Relaxed crystal structures

La2VCo16 (R3m), relaxed in r2SCAN:
{"group": "R3m", "cell": {"a": 8.417, "c": 12.314}, "sites": [["La", "3a", 0, 0, 0], ["La", "3a", 0, 0, 0.3053], ["V", "3a", 0, 0, 0.5625], ["Co", "3a", 0, 0, 0.7511], ["Co", "9b", 0.1622, 0.8378, 0.8279], ["Co", "9b", 0.1673, 0.8327, 0.4891], ["Co", "9b", 0.1697, 0.8303, 0.1458], ["Co", "18c", 0.0005, 0.2853, 0.6567]]}

LiVCo2 (Fm-3m), relaxed in r2SCAN:
{"group": "Fm-3m", "cell": {"a": 5.608}, "sites": [["V", "4a", 0, 0, 0], ["Li", "4b", 0.5, 0.5, 0.5], ["Co", "8c", 0.25, 0.25, 0.25]]}

VCo3Be2 (P-3m1), relaxed in r2SCAN:
{"group": "P-3m1", "cell": {"a": 3.78, "c": 4.638}, "sites": [["V", "1a", 0, 0, 0], ["Co", "1b", 0, 0, 0.5], ["Be", "2d", "1/3", "2/3", 0.3412], ["Co", "2d", "1/3", "2/3", 0.8304]]}

VCo3Zn2 (P-3m1), relaxed in r2SCAN:
{"group": "P-3m1", "cell": {"a": 4.031, "c": 4.973}, "sites": [["V", "1a", 0, 0, 0], ["Co", "1b", 0, 0, 0.5], ["Zn", "2d", "1/3", "2/3", 0.3376], ["Co", "2d", "1/3", "2/3", 0.8443]]}

VCo3Be2 (Cmmm), relaxed in r2SCAN:
{"group": "Cmmm", "cell": {"a": 11.052, "b": 3.749, "c": 2.803}, "sites": [["V", "2a", 0, 0, 0], ["Be", "4g", 0.3336, 0, 0], ["Co", "2c", 0.5, 0, 0.5], ["Co", "4h", 0.1691, 0, 0.5]]}

VCo3Be2 (Cmcm), relaxed in r2SCAN:
{"group": "Cmcm", "cell": {"a": 3.779, "b": 11.364, "c": 5.341}, "sites": [["V", "4c", 0, 0.3331, 0.25], ["Be", "4c", 0, 0.0021, 0.25], ["Be", "4c", 0, 0.6645, 0.25], ["Co", "4b", 0, 0.5, 0], ["Co", "8f", 0, 0.1639, 0.0025]]}

VCo3Be2 (Cmcm), relaxed in r2SCAN:
{"group": "Cmcm", "cell": {"a": 3.767, "b": 11.237, "c": 10.922}, "sites": [["V", "8f", 0, 0.3333, 0.1211], ["Be", "8f", 0, 0.0013, 0.1259], ["Be", "8f", 0, 0.6663, 0.127], ["Co", "4b", 0, 0.5, 0], ["Co", "8f", 0, 0.1636, 0.0016], ["Co", "4c", 0, 0.1652, 0.25], ["Co", "4c", 0, 0.5013, 0.25], ["Co", "4c", 0, 0.8351, 0.25]]}

VCo3Be2 (Pmma), relaxed in r2SCAN:
{"group": "Pmma", "cell": {"a": 5.24, "b": 2.797, "c": 7.92}, "sites": [["V", "2e", 0.25, 0, 0.1776], ["Be", "2e", 0.25, 0, 0.4966], ["Be", "2e", 0.25, 0, 0.8315], ["Co", "2b", 0, 0.5, 0], ["Co", "4j", 0.995, 0.5, 0.3394]]}

VCo8Al7 (Pm-3m), relaxed in r2SCAN:
{"group": "Pm-3m", "cell": {"a": 5.689}, "sites": [["V", "1a", 0, 0, 0], ["Al", "1b", 0.5, 0.5, 0.5], ["Al", "3c", 0, 0.5, 0.5], ["Al", "3d", 0.5, 0, 0], ["Co", "8g", 0.2474, 0.2474, 0.2474]]}

VCo3Be2 (P-3m1), relaxed in r2SCAN:
{"group": "P-3m1", "cell": {"a": 3.804, "c": 9.226}, "sites": [["V", "2d", "1/3", "2/3", 0.1749], ["Co", "2c", 0, 0, 0.2568], ["Co", "2d", "1/3", "2/3", 0.4211], ["Co", "2d", "1/3", "2/3", 0.9156], ["Be", "1a", 0, 0, 0], ["Be", "1b", 0, 0, 0.5], ["Be", "2d", "1/3", "2/3", 0.663]]}
